Relaxed structures from a DFT study of these cases:
- a regular Si-Si bond with added 2 H near the interface of nitrided SiO2 on Si(001)
- a regular Si-Si bond near the interface of nitrided SiO2 on Si(001)

They can include metastable forms and reference structures, such as a clean host or a free molecule. Learned potentials proposed many of the starting structures, and made any amorphous part.

A periodic cell (H7N9O79Si169, charge +2), relaxed in r2SCAN:
264
Lattice="12.1738 0 0 0 12.1738 0 0.1774 0.0424 29.7856" pbc="T T T"
O 0.747 5.771 0.125
O 4.864 9.842 0.168
O 7.215 2.591 0.309
Si 10.698 11.716 0.329
Si 1.612 0.285 0.362
Si 4.035 5.382 0.544
Si 8.765 3.045 0.552
O 1.287 3.415 0.645
Si 10.765 7.876 0.59
Si 6.361 10.36 0.606
Si 5.782 1.909 0.662
Si 8.484 6.996 0.726
Si 3.417 9.276 0.717
Si 0.074 6.338 1.548
Si 9.791 1.254 1.727
Si 1.411 2.207 1.739
Si 10.941 9.871 1.805
Si 4.852 3.662 1.894
Si 8.609 4.962 1.878
Si 3.756 7.287 1.868
Si 7.347 8.642 1.904
Si 6.104 0.032 1.998
Si 2.416 10.933 1.961
Si 11.641 1.838 3.091
Si 10.558 5.438 3.081
Si 1.838 6.752 3.114
Si 8.027 0.612 3.209
Si 3.078 2.967 3.242
Si 6.735 4.32 3.187
Si 5.554 7.914 3.236
Si 9.164 9.282 3.241
Si 0.593 10.298 3.238
Si 4.238 11.637 3.29
Si 9.853 7.323 4.435
Si 0.032 0.023 4.519
Si 7.375 2.471 4.521
Si 11.052 3.645 4.51
Si 2.427 4.88 4.474
Si 6.144 6.101 4.59
Si 1.247 8.501 4.576
Si 4.893 9.756 4.56
Si 3.697 1.242 4.677
Si 8.575 11.025 4.653
Si 1.832 0.618 5.939
Si 5.57 1.856 5.934
Si 9.203 3.076 5.875
Si 0.658 4.274 5.899
Si 4.265 5.485 5.869
Si 8.023 6.718 5.856
Si 11.596 7.914 5.907
Si 3.08 9.13 5.916
Si 6.717 10.377 5.927
Si 10.427 11.61 5.949
Si 8.596 4.902 7.246
Si 7.369 8.531 7.238
Si 6.131 0.02 7.293
Si 9.799 1.266 7.271
Si 1.257 2.466 7.278
Si 4.909 3.684 7.26
Si 12.213 6.097 7.262
Si 3.685 7.298 7.264
Si 11.016 9.749 7.274
Si 2.464 10.954 7.27
Si 7.977 0.626 8.617
Si 11.613 1.866 8.639
Si 3.09 3.064 8.631
Si 6.745 4.305 8.6
Si 10.401 5.508 8.63
Si 1.86 6.702 8.632
Si 5.533 7.915 8.599
Si 9.175 9.151 8.618
Si 0.665 10.337 8.645
Si 4.288 11.576 8.624
Si 7.357 2.461 9.943
Si 12.228 0.014 9.964
Si 3.67 1.224 9.975
Si 11.023 3.698 9.988
Si 2.49 4.894 10.006
Si 6.137 6.115 9.99
Si 9.78 7.332 9.992
Si 1.261 8.512 10.017
Si 4.899 9.736 9.969
Si 8.57 10.972 9.978
Si 5.521 1.835 11.275
Si 9.183 3.084 11.298
Si 6.724 10.362 11.314
Si 10.412 11.576 11.314
Si 1.857 0.603 11.356
Si 0.672 4.271 11.368
Si 4.313 5.542 11.373
Si 7.958 6.714 11.357
Si 11.591 7.935 11.372
Si 3.091 9.122 11.374
Si 9.829 1.261 12.613
Si 4.936 3.659 12.627
Si 6.081 12.188 12.645
Si 1.286 2.43 12.722
Si 8.577 4.872 12.703
Si 12.224 6.102 12.713
Si 7.332 8.549 12.695
Si 10.997 9.785 12.726
Si 2.436 10.937 12.724
Si 3.705 7.345 12.814
Si 7.965 0.683 13.869
Si 3.17 3.043 14.011
Si 6.737 4.23 14.029
Si 9.142 9.187 14.036
Si 4.263 11.563 14.042
Si 11.612 1.802 14.06
Si 10.417 5.42 14.063
Si 1.817 6.73 14.129
Si 0.625 10.332 14.148
Si 5.569 8.044 14.176
Si 2.474 4.823 15.347
Si 5.952 6.006 15.331
Si 9.837 7.312 15.298
Si 8.431 11.084 15.283
Si 3.73 1.227 15.389
Si 7.31 2.378 15.359
Si 11.062 3.622 15.467
Si 12.229 12.186 15.507
Si 1.182 8.519 15.575
Si 4.922 9.895 15.577
H 7.073 5.978 16.518
Si 9.226 2.781 16.625
Si 10.204 11.725 16.632
Si 5.703 1.284 16.669
Si 0.869 3.866 16.734
Si 4.071 5.802 16.737
Si 6.569 11.229 16.734
Si 1.858 0.908 16.767
H 9.752 1.247 16.822
Si 3.156 8.888 16.822
Si 8.195 7.096 16.867
Si 11.399 8.064 16.883
H 10.823 9.448 16.855
O 3.67 7.35 17.03
O 7.293 8.463 17.066
O 1.344 2.388 17.288
H 5.554 1.857 18.032
O 0.727 4.886 17.987
O 2.321 12.148 18.029
O 8.966 3.38 18.132
O 4.234 5.158 18.22
N 9.965 11.231 18.259
O 0.41 10.464 18.401
N 7.182 10.81 18.376
N 2.99 9.481 18.457
Si 7.026 9.11 18.573
Si 1.95 10.791 18.848
O 5.539 8.724 18.994
Si 8.484 11.676 19.1
O 8.292 1.13 19.179
Si 8.457 6.727 19.162
Si 11.226 7.473 19.287
Si 11.223 10.554 19.275
Si 8.399 2.727 19.531
O 7.19 5.802 19.508
O 8.093 8.307 19.517
Si 0.862 5.221 19.567
Si 4.055 8.738 19.625
Si 3.823 5.587 19.748
O 0.472 6.799 19.723
N 9.99 6.232 19.754
O 6.912 3.264 19.923
O 3.709 7.189 19.947
O 2.363 4.961 20.088
N 10.985 9.01 20.094
O 11.901 4.353 20.321
O 1.954 11.02 20.439
O 11.321 11.724 20.4
Si 6.571 4.728 20.562
O 8.747 11.199 20.622
O 4.977 4.936 20.672
N 9.413 3.305 20.813
Si 10.393 4.798 20.764
O 4.055 9.635 20.971
Si 10.08 11.689 21.455
Si 2.926 10.583 21.667
Si 10.743 9.006 21.844
O 7.373 5.034 21.93
O 9.828 0.913 22.11
Si 9.304 2.411 22.348
O 10.499 5.341 22.294
O 9.435 8.175 22.276
O 3.482 11.956 22.294
O 10.478 10.499 22.438
O 12.06 8.474 22.608
O 2.189 9.697 22.777
O 7.83 2.252 23.029
O 5.847 0.508 23.087
O 10.377 3.013 23.371
Si 7.056 5.65 23.403
O 5.463 5.489 23.466
O 7.413 7.223 23.546
Si 4.307 0.328 23.566
O 0.436 4.425 23.615
Si 11.005 4.483 23.586
Si 0.972 9.105 23.645
Si 8.727 8.162 23.755
Si 6.983 1.232 23.997
O 2.908 5.23 23.997
O 3.858 1.783 24.153
O 8.392 9.656 24.302
O 7.826 4.784 24.529
O 7.942 0.086 24.557
Si 4.38 5.423 24.639
O 1.448 7.907 24.608
O 0.382 10.283 24.561
Si 1.589 4.631 24.722
H 9.634 7.512 24.694
O 4.14 11.399 24.736
O 10.396 5.031 24.968
O 10.299 11.445 25.079
O 6.186 1.956 25.243
Si 8.741 11.002 25.158
Si 4.627 2.46 25.447
O 1.888 3.283 25.549
O 4.666 4.082 25.504
O 4.527 6.793 25.48
Si 8.98 4.633 25.667
Si 11.671 10.919 25.744
O 1.106 5.644 25.86
O 5.355 9.392 25.876
Si 0.9 7.215 25.969
Si 4.348 10.649 26.139
O 11.501 7.436 26.217
O 9.042 3.128 26.253
Si 5.262 7.866 26.451
O 0.363 12.055 26.49
O 2.968 9.994 26.704
O 8.364 10.764 26.706
O 6.742 7.363 26.78
N 3.772 2.038 26.901
O 8.698 5.64 26.874
O 11.264 9.876 26.9
Si 2.29 2.926 27.081
O 1.691 7.767 27.248
O 9.215 8.191 27.245
O 4.849 11.738 27.245
Si 10.812 8.398 27.315
O 10.793 1.479 27.472
Si 8.139 7.013 27.488
Si 9.39 2.256 27.585
O 1.15 2.023 27.744
Si 2.864 8.734 27.73
Si 12.242 0.844 27.762
H 7.261 1.341 27.797
O 4.295 7.953 27.752
N 8.227 1.042 27.859
Si 4.209 0.836 28.046
O 2.341 4.244 28.048
Si 8.44 11.544 28.124
O 9.537 3.308 28.83
O 11.343 8.086 28.795
O 9.862 11.319 28.896
O 2.946 0.404 28.969
O 5.348 1.467 29.008
O 7.294 10.843 29.024
O 7.915 6.812 29.062
H 5.124 5.625 29.173
O 2.56 9.188 29.237
N 0.209 0.103 29.344
Si 2.092 4.7 29.6

A periodic cell (H7N9O79Si169, charge +1, net moment 1 μB), relaxed in r2SCAN:
264
Lattice="12.1738 0 0 0 12.1738 0 0.1774 0.0424 29.7856" pbc="T T T"
O 0.74 5.768 0.124
O 4.859 9.844 0.169
O 7.21 2.593 0.306
Si 10.694 11.715 0.332
Si 1.611 0.285 0.365
Si 4.028 5.383 0.546
Si 8.76 3.045 0.556
O 1.28 3.413 0.642
Si 10.76 7.876 0.59
Si 6.357 10.359 0.608
Si 5.778 1.911 0.664
Si 8.479 6.999 0.728
Si 3.412 9.278 0.72
Si 0.068 6.337 1.549
Si 9.785 1.254 1.729
Si 1.406 2.207 1.742
Si 10.937 9.871 1.806
Si 4.847 3.663 1.895
Si 8.603 4.964 1.878
Si 3.75 7.289 1.869
Si 7.341 8.643 1.907
Si 6.098 0.033 1.997
Si 2.412 10.934 1.964
Si 11.636 1.839 3.092
Si 10.551 5.44 3.081
Si 1.83 6.753 3.114
Si 8.019 0.615 3.209
Si 3.072 2.97 3.243
Si 6.73 4.323 3.188
Si 5.547 7.917 3.239
Si 9.159 9.285 3.243
Si 0.587 10.3 3.24
Si 4.233 11.64 3.292
Si 9.846 7.325 4.436
Si 12.198 0.025 4.521
Si 7.369 2.474 4.522
Si 11.045 3.647 4.51
Si 2.42 4.883 4.476
Si 6.138 6.103 4.593
Si 1.24 8.501 4.577
Si 4.886 9.758 4.561
Si 3.691 1.245 4.678
Si 8.566 11.028 4.652
Si 1.825 0.622 5.94
Si 5.564 1.86 5.935
Si 9.197 3.08 5.877
Si 0.65 4.277 5.899
Si 4.258 5.488 5.872
Si 8.016 6.721 5.858
Si 11.588 7.918 5.909
Si 3.072 9.131 5.915
Si 6.71 10.38 5.929
Si 10.416 11.616 5.948
Si 8.589 4.905 7.249
Si 7.361 8.534 7.241
Si 6.125 0.024 7.294
Si 9.792 1.271 7.273
Si 1.249 2.469 7.28
Si 4.903 3.688 7.261
Si 12.205 6.099 7.262
Si 3.678 7.302 7.266
Si 11.001 9.755 7.27
Si 2.455 10.955 7.268
Si 7.969 0.631 8.619
Si 11.605 1.873 8.643
Si 3.082 3.069 8.631
Si 6.738 4.31 8.604
Si 10.394 5.512 8.633
Si 1.851 6.707 8.63
Si 5.526 7.919 8.602
Si 9.166 9.154 8.621
Si 0.648 10.346 8.636
Si 4.28 11.576 8.62
Si 7.346 2.465 9.947
Si 12.219 0.019 9.966
Si 3.66 1.222 9.968
Si 11.014 3.704 9.994
Si 2.486 4.9 10.005
Si 6.13 6.119 9.994
Si 9.771 7.334 9.997
Si 1.24 8.524 10.001
Si 4.891 9.742 9.97
Si 8.562 10.977 9.98
Si 5.504 1.834 11.271
Si 9.171 3.096 11.304
Si 6.721 10.362 11.319
Si 10.405 11.578 11.317
Si 1.85 0.609 11.356
Si 0.667 4.281 11.369
Si 4.304 5.549 11.374
Si 7.951 6.716 11.364
Si 11.586 7.939 11.371
Si 3.065 9.127 11.352
Si 6.075 0.018 12.645
Si 9.819 1.268 12.612
Si 4.927 3.659 12.62
Si 1.282 2.439 12.723
Si 8.562 4.875 12.72
Si 12.224 6.111 12.717
Si 7.331 8.553 12.703
Si 10.989 9.785 12.728
Si 2.43 10.939 12.715
Si 3.696 7.368 12.795
Si 7.958 0.692 13.873
Si 3.163 3.056 14.015
Si 6.698 4.25 14.022
Si 4.257 11.557 14.04
Si 11.603 1.813 14.056
Si 10.41 5.446 14.067
Si 1.827 6.735 14.127
Si 5.543 8.033 14.145
Si 9.149 9.173 14.05
Si 0.625 10.336 14.143
Si 5.881 6.02 15.272
Si 9.855 7.321 15.336
Si 8.443 11.083 15.272
Si 3.729 1.228 15.377
Si 7.295 2.398 15.352
Si 2.471 4.831 15.364
Si 11.048 3.638 15.457
Si 12.226 12.192 15.495
Si 1.203 8.531 15.572
Si 4.938 9.883 15.56
H 7.241 5.904 16.423
Si 9.21 2.805 16.608
Si 10.203 11.753 16.625
Si 5.706 1.27 16.655
Si 0.853 3.868 16.726
Si 4.088 5.814 16.717
Si 6.582 11.21 16.718
Si 1.857 0.914 16.752
H 9.74 1.245 16.797
Si 3.176 8.894 16.813
Si 8.233 7.016 16.904
Si 11.435 8.061 16.884
H 10.849 9.438 16.883
O 3.659 7.352 17.047
O 7.268 8.373 17.086
O 1.332 2.387 17.278
H 5.548 1.833 18.023
O 0.703 4.866 18
O 2.328 12.159 18.019
O 8.993 3.366 18.136
O 4.272 5.171 18.208
N 9.975 11.234 18.25
O 0.423 10.475 18.394
N 7.198 10.786 18.354
N 3.002 9.493 18.453
Si 7.038 9.078 18.563
Si 1.962 10.801 18.836
O 5.546 8.738 19.016
Si 8.489 11.663 19.086
O 8.293 1.12 19.188
Si 8.507 6.758 19.174
Si 11.265 7.467 19.276
Si 11.233 10.554 19.26
Si 8.415 2.72 19.527
O 7.248 5.821 19.549
Si 0.884 5.215 19.57
O 8.095 8.325 19.557
Si 4.059 8.739 19.621
Si 3.848 5.592 19.728
O 0.512 6.798 19.728
N 10.033 6.24 19.782
O 6.932 3.27 19.92
O 3.711 7.19 19.948
O 2.392 4.948 20.068
N 11.011 9.009 20.086
O 11.935 4.361 20.364
O 1.961 11.038 20.43
O 11.327 11.723 20.392
Si 6.598 4.736 20.557
O 8.754 11.189 20.613
O 5.003 4.951 20.663
N 9.433 3.3 20.815
Si 10.415 4.803 20.773
O 4.044 9.628 20.978
Si 10.084 11.682 21.441
Si 2.921 10.587 21.657
Si 10.751 9.002 21.826
O 7.376 5.001 21.953
O 9.829 0.901 22.113
Si 9.316 2.403 22.343
O 10.491 5.331 22.316
O 9.441 8.176 22.267
O 3.482 11.956 22.296
O 10.487 10.495 22.428
O 12.055 8.464 22.615
O 2.173 9.715 22.775
O 7.843 2.247 23.035
O 5.848 0.514 23.083
O 10.383 2.996 23.382
Si 7.06 5.643 23.407
O 5.464 5.503 23.475
O 7.427 7.214 23.548
Si 4.31 0.328 23.562
O 0.434 4.419 23.626
Si 11.002 4.469 23.597
Si 0.966 9.105 23.64
Si 8.74 8.156 23.744
Si 6.987 1.231 23.994
O 2.908 5.227 24
O 3.857 1.781 24.155
O 8.399 9.647 24.304
O 7.815 4.782 24.55
O 7.93 0.075 24.563
Si 4.379 5.423 24.642
O 1.456 7.91 24.605
O 0.375 10.273 24.57
Si 1.59 4.631 24.725
H 9.651 7.509 24.682
O 4.152 11.4 24.737
O 10.395 5.014 24.983
O 10.295 11.447 25.084
O 6.187 1.955 25.242
Si 8.739 10.995 25.157
Si 4.628 2.458 25.445
O 4.666 4.081 25.505
O 4.515 6.791 25.492
O 1.889 3.284 25.553
Si 8.975 4.626 25.677
Si 11.666 10.916 25.746
O 1.112 5.648 25.863
O 5.358 9.389 25.878
Si 0.907 7.22 25.965
Si 4.354 10.649 26.138
O 11.508 7.441 26.214
O 9.031 3.119 26.261
Si 5.262 7.864 26.454
O 0.36 12.052 26.492
O 2.972 9.996 26.702
O 8.363 10.757 26.707
O 6.741 7.353 26.776
N 3.772 2.035 26.901
O 8.701 5.63 26.889
O 11.256 9.877 26.906
Si 2.29 2.924 27.083
O 1.696 7.77 27.246
O 9.215 8.183 27.237
O 4.851 11.737 27.248
Si 10.812 8.395 27.313
O 10.79 1.475 27.475
Si 8.138 7.008 27.488
Si 9.386 2.249 27.591
O 1.148 2.02 27.742
Si 2.867 8.738 27.731
Si 12.24 0.841 27.764
H 7.258 1.334 27.804
O 4.299 7.959 27.758
N 8.224 1.035 27.865
Si 4.208 0.835 28.047
O 2.34 4.24 28.051
Si 8.438 11.536 28.126
O 9.536 3.303 28.834
O 11.338 8.08 28.794
O 9.86 11.314 28.897
O 2.944 0.403 28.969
O 5.346 1.469 29.008
O 7.291 10.834 29.024
O 7.908 6.822 29.062
H 5.113 5.625 29.172
O 2.558 9.194 29.236
N 0.207 0.101 29.345
Si 2.086 4.699 29.603

A periodic cell (H7N9O79Si169), relaxed in r2SCAN:
264
Lattice="12.1738 0 0 0 12.1738 0 0.1774 0.0424 29.7856" pbc="T T T"
O 0.736 5.765 0.136
O 4.852 9.845 0.175
O 7.205 2.59 0.309
Si 10.688 11.718 0.341
Si 1.603 0.285 0.375
Si 8.755 3.045 0.559
O 1.279 3.407 0.646
Si 4.023 5.381 0.555
Si 10.76 7.876 0.602
Si 6.35 10.362 0.616
Si 5.772 1.911 0.67
Si 8.479 6.993 0.734
Si 3.406 9.277 0.729
Si 0.067 6.336 1.564
Si 9.783 1.257 1.738
Si 1.403 2.207 1.753
Si 10.933 9.872 1.815
Si 4.845 3.663 1.905
Si 8.603 4.96 1.889
Si 3.747 7.288 1.88
Si 7.338 8.642 1.908
Si 6.094 0.034 2.006
Si 2.408 10.934 1.973
Si 11.633 1.841 3.104
Si 10.551 5.439 3.094
Si 1.829 6.755 3.128
Si 8.017 0.617 3.22
Si 6.729 4.323 3.2
Si 5.547 7.918 3.247
Si 9.153 9.285 3.249
Si 3.07 2.972 3.254
Si 0.584 10.302 3.251
Si 4.23 11.642 3.303
Si 9.845 7.327 4.447
Si 12.198 0.027 4.533
Si 7.369 2.475 4.535
Si 11.046 3.648 4.526
Si 2.421 4.885 4.491
Si 6.138 6.105 4.604
Si 1.24 8.506 4.59
Si 4.886 9.761 4.573
Si 3.691 1.248 4.69
Si 8.566 11.029 4.663
Si 5.564 1.861 5.949
Si 9.196 3.081 5.892
Si 0.652 4.279 5.916
Si 4.26 5.491 5.886
Si 8.016 6.724 5.871
Si 11.586 7.921 5.92
Si 3.074 9.137 5.93
Si 6.71 10.383 5.943
Si 1.826 0.626 5.953
Si 10.416 11.616 5.962
Si 6.127 0.027 7.312
Si 9.792 1.271 7.289
Si 1.25 2.47 7.297
Si 4.905 3.689 7.276
Si 8.589 4.909 7.264
Si 12.203 6.104 7.275
Si 3.681 7.307 7.281
Si 7.364 8.538 7.255
Si 11.005 9.758 7.287
Si 2.461 10.964 7.285
Si 7.971 0.632 8.64
Si 3.085 3.069 8.647
Si 6.739 4.313 8.62
Si 10.395 5.516 8.649
Si 1.851 6.712 8.642
Si 5.529 7.925 8.62
Si 9.168 9.157 8.638
Si 4.284 11.586 8.645
Si 11.604 1.874 8.66
Si 0.656 10.352 8.652
Si 12.22 0.021 9.986
Si 3.668 1.233 10
Si 7.353 2.471 9.965
Si 11.012 3.706 10.01
Si 2.482 4.902 10.012
Si 6.133 6.124 10.011
Si 9.772 7.338 10.014
Si 1.254 8.53 10.018
Si 4.901 9.749 9.992
Si 8.566 10.977 10.003
Si 5.517 1.854 11.302
Si 9.173 3.101 11.329
Si 6.725 10.368 11.349
Si 10.409 11.578 11.342
Si 1.849 0.615 11.378
Si 0.669 4.281 11.38
Si 4.294 5.558 11.38
Si 7.952 6.719 11.386
Si 11.594 7.951 11.378
Si 3.079 9.134 11.378
Si 9.822 1.269 12.633
Si 4.933 3.69 12.64
Si 6.094 0.038 12.674
Si 1.27 2.442 12.747
Si 8.564 4.88 12.745
Si 12.226 6.12 12.712
Si 7.321 8.548 12.731
Si 2.429 10.941 12.737
Si 3.695 7.368 12.817
Si 10.987 9.778 12.753
Si 7.979 0.693 13.917
Si 3.169 3.054 14.018
Si 4.263 11.566 14.046
Si 11.6 1.8 14.088
Si 6.693 4.279 14.068
Si 10.437 5.457 14.067
Si 1.821 6.73 14.137
Si 9.143 9.161 14.075
Si 5.544 7.995 14.188
Si 0.627 10.327 14.168
Si 8.49 11.078 15.295
Si 3.743 1.231 15.391
Si 7.331 2.426 15.366
Si 2.518 4.841 15.367
Si 9.779 7.284 15.365
Si 11.05 3.634 15.463
Si 6.137 6.076 15.48
Si 12.207 12.166 15.515
Si 1.176 8.507 15.596
Si 4.94 9.888 15.56
H 8.573 4.96 16.42
Si 9 3.523 16.586
Si 1.848 0.905 16.741
Si 5.733 1.284 16.654
Si 0.873 3.876 16.709
Si 4.162 5.823 16.727
Si 7.922 6.955 16.72
Si 6.6 11.218 16.712
Si 10.171 11.902 16.676
Si 3.174 8.888 16.813
H 9.79 1.168 16.864
Si 11.378 8.036 16.885
H 10.807 9.408 16.931
O 3.69 7.355 17.045
O 7.262 8.492 17.017
O 1.347 2.392 17.262
H 5.548 1.836 18.022
O 0.72 4.877 17.981
O 2.302 12.146 18.016
O 8.98 3.393 18.223
O 4.228 5.159 18.222
N 9.959 11.199 18.266
O 0.414 10.43 18.415
N 7.175 10.799 18.37
Si 7.042 9.087 18.524
N 3.009 9.485 18.456
Si 1.95 10.785 18.833
Si 8.399 6.658 19.018
O 5.564 8.715 19.028
Si 8.487 11.647 19.094
O 8.267 1.096 19.216
Si 11.184 7.431 19.259
Si 11.203 10.514 19.253
O 8.115 8.248 19.431
Si 8.379 2.687 19.544
O 7.151 5.771 19.53
Si 0.839 5.201 19.559
Si 4.07 8.727 19.617
Si 3.809 5.579 19.74
N 9.94 6.176 19.68
O 0.426 6.767 19.746
O 6.888 3.219 19.961
O 3.707 7.182 19.956
O 2.344 4.959 20.09
N 10.968 8.969 20.091
O 11.879 4.319 20.308
O 1.966 11.032 20.429
O 11.324 11.667 20.41
Si 6.542 4.695 20.562
O 8.735 11.171 20.631
Si 10.357 4.77 20.714
O 4.945 4.907 20.685
N 9.397 3.266 20.832
O 4.045 9.611 20.982
Si 10.074 11.651 21.447
Si 2.917 10.57 21.651
Si 10.729 8.974 21.823
O 7.335 4.99 21.948
O 9.837 0.871 22.136
Si 9.316 2.375 22.345
O 10.477 5.322 22.256
O 9.425 8.143 22.282
O 3.475 11.936 22.306
O 10.459 10.46 22.443
O 12.036 8.447 22.625
O 2.16 9.703 22.772
O 5.84 0.502 23.096
O 7.847 2.223 23.057
O 10.382 2.993 23.374
Si 7.034 5.633 23.399
Si 10.983 4.478 23.549
O 5.438 5.504 23.479
Si 4.3 0.315 23.567
O 0.417 4.436 23.615
O 7.405 7.202 23.562
Si 0.951 9.097 23.635
Si 8.723 8.139 23.753
Si 6.98 1.216 24.005
O 2.888 5.234 24.014
O 3.845 1.769 24.159
O 8.381 9.629 24.32
O 7.784 4.768 24.546
O 7.908 0.056 24.588
Si 4.362 5.42 24.65
O 1.446 7.909 24.612
O 0.368 10.267 24.576
Si 1.564 4.634 24.724
H 9.624 7.497 24.703
O 4.142 11.393 24.75
O 10.367 5.033 24.933
O 10.281 11.433 25.093
Si 8.727 10.977 25.166
O 6.175 1.947 25.251
Si 4.617 2.451 25.446
O 4.649 4.073 25.506
O 4.508 6.781 25.511
O 1.867 3.285 25.554
Si 8.966 4.629 25.652
Si 11.658 10.91 25.749
O 1.086 5.645 25.869
O 5.348 9.384 25.895
Si 0.893 7.219 25.969
O 11.495 7.443 26.223
Si 4.344 10.645 26.151
O 9.041 3.128 26.255
Si 5.253 7.857 26.47
O 0.348 12.05 26.494
O 2.963 9.993 26.718
O 8.359 10.746 26.722
O 6.732 7.354 26.801
N 3.758 2.034 26.903
O 8.7 5.637 26.866
O 11.255 9.877 26.919
Si 2.277 2.925 27.082
O 1.687 7.764 27.252
O 9.209 8.185 27.26
Si 10.806 8.396 27.326
O 4.84 11.736 27.26
O 10.784 1.478 27.482
Si 8.138 7.001 27.493
Si 9.381 2.256 27.587
O 1.139 2.019 27.745
Si 2.855 8.731 27.742
Si 12.232 0.838 27.768
H 7.252 1.335 27.784
O 4.287 7.953 27.772
N 8.219 1.039 27.854
Si 4.197 0.838 28.054
O 2.33 4.24 28.054
Si 8.431 11.541 28.13
O 9.525 3.305 28.834
O 11.339 8.079 28.804
O 9.851 11.322 28.907
O 2.935 0.406 28.977
O 5.335 1.475 29.013
O 7.282 10.848 29.033
O 7.92 6.791 29.066
H 5.108 5.624 29.18
O 2.548 9.187 29.248
N 0.201 0.102 29.351
Si 2.082 4.697 29.609
